Relaxed structures from a DFT study of Cl on As's site in GaAs (F-43m)

They can include metastable forms, forms that only their symmetry keeps from distorting, and reference structures, such as a clean host or a free molecule. Many lattices were held, and may come from another functional. Learned potentials proposed many of the starting structures, and made any amorphous part.

A supercell with the defect (107 As, 1 Cl and 108 Ga atoms, charge +1, net moment 1 μB), relaxed in HSE06:
216
Lattice="0 0 -17.0037 17.0042 0 0 0 -17.0043 0" pbc="T T T"
Ga 5.712 -17.001 -16.999
Ga 8.513 -14.163 -17.002
Ga 14.166 -14.166 -16.998
Ga 2.837 -14.129 -17.002
Ga 5.674 -11.325 -17.002
Ga 11.338 -11.334 -17.001
Ga 16.998 -11.323 -16.997
Ga 8.503 -8.5 -17.001
Ga 5.671 -5.672 -16.998
Ga 8.515 -2.84 -16.996
Ga 16.889 -16.826 -16.827
Ga 3.011 -2.949 -16.826
As 7.099 -15.577 -15.577
As 12.753 -15.588 -15.588
As 9.925 -12.75 -15.583
As 15.588 -12.751 -15.586
As 4.26 -12.74 -15.577
As 1.418 -9.915 -15.584
As 7.087 -9.915 -15.583
As 12.754 -9.918 -15.586
As 4.25 -7.085 -15.588
As 9.92 -7.085 -15.585
As 15.586 -7.085 -15.588
As 1.386 -4.254 -15.589
As 7.089 -4.251 -15.585
As 12.753 -4.252 -15.59
As 9.923 -1.416 -15.583
As 15.584 -1.448 -15.59
As 1.454 -15.535 -15.534
As 4.31 -1.384 -15.531
Ga 14.167 -17 -14.166
Ga 5.675 -14.164 -14.163
Ga 11.34 -14.166 -14.165
Ga 2.836 -11.325 -14.164
Ga 8.506 -11.333 -14.167
Ga 14.167 -11.333 -14.168
Ga 5.673 -8.5 -14.165
Ga 11.337 -8.502 -14.169
Ga 17.002 -8.501 -14.169
Ga 2.84 -5.672 -14.166
Ga 8.507 -5.673 -14.166
Ga 14.17 -5.669 -14.173
Ga 11.338 -2.837 -14.169
Ga 8.514 0.001 -14.163
Ga 2.84 -17.002 -14.128
Ga 16.998 -14.136 -14.134
Ga 0.009 -2.826 -14.141
Ga 5.707 -2.844 -14.131
As 15.587 -15.586 -12.75
As 12.755 -12.751 -12.751
As 4.254 -9.913 -12.75
As 9.921 -9.917 -12.751
As 15.587 -9.918 -12.754
As 1.415 -7.083 -12.755
As 7.087 -7.084 -12.751
As 12.754 -7.084 -12.756
As 9.919 -4.251 -12.753
As 15.585 -4.252 -12.753
As 12.756 -1.42 -12.754
As 4.261 -15.576 -12.739
As 9.925 -15.584 -12.75
As 1.425 -12.736 -12.737
As 7.09 -12.749 -12.749
As 4.253 -4.252 -12.749
As 1.42 -1.414 -12.732
As 7.103 -1.409 -12.735
Ga 16.999 -16.998 -11.323
Ga 2.836 -14.163 -11.325
Ga 8.506 -14.168 -11.332
Ga 14.166 -14.169 -11.332
Ga 5.671 -11.333 -11.332
Ga 11.337 -11.335 -11.334
Ga 17.001 -11.33 -11.329
Ga 2.837 -8.5 -11.335
Ga 8.504 -8.502 -11.334
Ga 14.169 -8.503 -11.338
Ga 0 -5.669 -11.333
Ga 5.672 -5.673 -11.331
Ga 11.336 -5.671 -11.338
Ga 2.841 -2.84 -11.323
Ga 8.51 -2.839 -11.328
Ga 14.17 -2.835 -11.333
Ga 5.675 0.001 -11.324
Ga 11.339 0 -11.334
As 1.418 -15.583 -9.916
As 7.088 -15.584 -9.914
As 12.754 -15.587 -9.918
As 9.921 -12.752 -9.917
As 15.587 -12.754 -9.919
As 4.255 -12.75 -9.912
As 1.42 -9.922 -9.923
As 7.086 -9.918 -9.918
As 12.753 -9.919 -9.919
As 4.252 -7.085 -9.918
As 9.919 -7.084 -9.919
As 15.585 -7.088 -9.923
As 1.417 -4.253 -9.918
As 7.085 -4.251 -9.918
As 12.75 -4.253 -9.924
As 4.254 -1.416 -9.915
As 9.918 -1.416 -9.921
As 15.585 -1.418 -9.917
Ga 5.673 -14.166 -8.499
Ga 11.337 -14.171 -8.502
Ga 17.002 -14.169 -8.501
Ga 2.836 -11.334 -8.5
Ga 8.505 -11.335 -8.502
Ga 14.168 -11.339 -8.503
Ga -0.001 -8.513 -8.512
Ga 5.669 -8.502 -8.501
Ga 11.335 -8.503 -8.503
Ga 2.834 -5.674 -8.503
Ga 8.5 -5.671 -8.502
Ga 14.167 -5.673 -8.508
Ga 5.669 -2.837 -8.5
Ga 11.328 -2.837 -8.51
Ga 16.997 -2.842 -8.504
Ga 2.834 0 -8.503
Ga 8.505 0 -8.499
Ga 14.166 -0.002 -8.501
As 4.25 -15.588 -7.085
As 9.92 -15.586 -7.084
As 15.586 -15.587 -7.085
As 1.415 -12.753 -7.084
As 7.087 -12.751 -7.084
As 12.752 -12.756 -7.086
As 4.252 -9.918 -7.084
As 9.919 -9.919 -7.084
As 15.584 -9.924 -7.089
As 1.417 -7.101 -7.103
As 7.083 -7.084 -7.084
As 12.751 -7.087 -7.087
As 4.25 -4.253 -7.087
As 9.916 -4.253 -7.087
As 15.581 -4.259 -7.091
As 1.414 -1.419 -7.093
As 7.084 -1.42 -7.083
As 12.739 -1.419 -7.1
Ga 5.672 -17 -5.672
Ga 2.84 -14.166 -5.673
Ga 8.506 -14.169 -5.672
Ga 14.169 -14.173 -5.67
Ga -0.001 -11.333 -5.67
Ga 5.671 -11.333 -5.671
Ga 11.335 -11.339 -5.67
Ga 2.833 -8.502 -5.673
Ga 8.5 -8.503 -5.67
Ga 14.165 -8.509 -5.673
Ga 5.665 -5.669 -5.669
Ga 11.331 -5.673 -5.672
Ga 16.996 -5.696 -5.692
Ga 2.805 -2.856 -5.683
Ga 8.505 -2.835 -5.669
Ga 14.149 -2.845 -5.69
Ga 11.337 -0.002 -5.673
Ga 16.982 -0.029 -5.68
As 1.386 -15.588 -4.256
As 7.088 -15.587 -4.251
As 12.753 -15.589 -4.252
As 4.252 -12.751 -4.251
As 9.918 -12.754 -4.252
As 15.584 -12.752 -4.254
As 1.416 -9.917 -4.254
As 7.084 -9.918 -4.251
As 12.748 -9.924 -4.253
As 4.25 -7.085 -4.252
As 9.916 -7.088 -4.252
As 15.58 -7.093 -4.259
As 1.393 -4.276 -4.279
As 7.085 -4.252 -4.252
As 12.748 -4.258 -4.256
As 4.249 -1.449 -4.254
As 9.921 -1.417 -4.253
As 15.564 -1.439 -4.274
Ga 3.009 -16.828 -2.95
Ga 2.804 -5.68 -2.858
Ga 16.975 -2.869 -2.862
Ga 14.158 -0.029 -2.857
Ga 8.515 -16.998 -2.84
Ga 11.337 -14.169 -2.836
Ga 0.007 -14.142 -2.827
Ga 5.704 -14.136 -2.841
Ga 2.84 -11.324 -2.84
Ga 8.509 -11.33 -2.837
Ga 14.169 -11.333 -2.835
Ga 5.669 -8.501 -2.836
Ga 11.327 -8.513 -2.835
Ga 16.997 -8.505 -2.842
Ga 8.505 -5.669 -2.834
Ga 14.146 -5.695 -2.842
Ga 5.696 -2.825 -2.825
Ga 11.334 -2.842 -2.841
As 9.923 -15.584 -1.417
As 15.584 -15.589 -1.449
As 4.304 -15.536 -1.382
As 12.755 -12.754 -1.42
As 1.418 -12.732 -1.415
As 7.101 -12.737 -1.409
As 4.253 -9.915 -1.417
As 9.916 -9.922 -1.415
As 15.583 -9.917 -1.418
As 1.413 -7.092 -1.421
As 7.083 -7.082 -1.419
As 12.735 -7.101 -1.417
As 4.247 -4.254 -1.448
As 9.921 -4.253 -1.417
As 15.559 -4.277 -1.438
As 7.105 -1.415 -1.414
As 12.745 -1.419 -1.421
Cl 1.728 -1.116 -1.1
Ga 2.833 -8.502 -0.001
Ga 14.165 -8.502 -0.001
Ga 11.336 -5.674 0
Ga 16.98 -5.68 -0.029
Ga 14.155 -2.855 -0.03
Ga 11.335 0 0
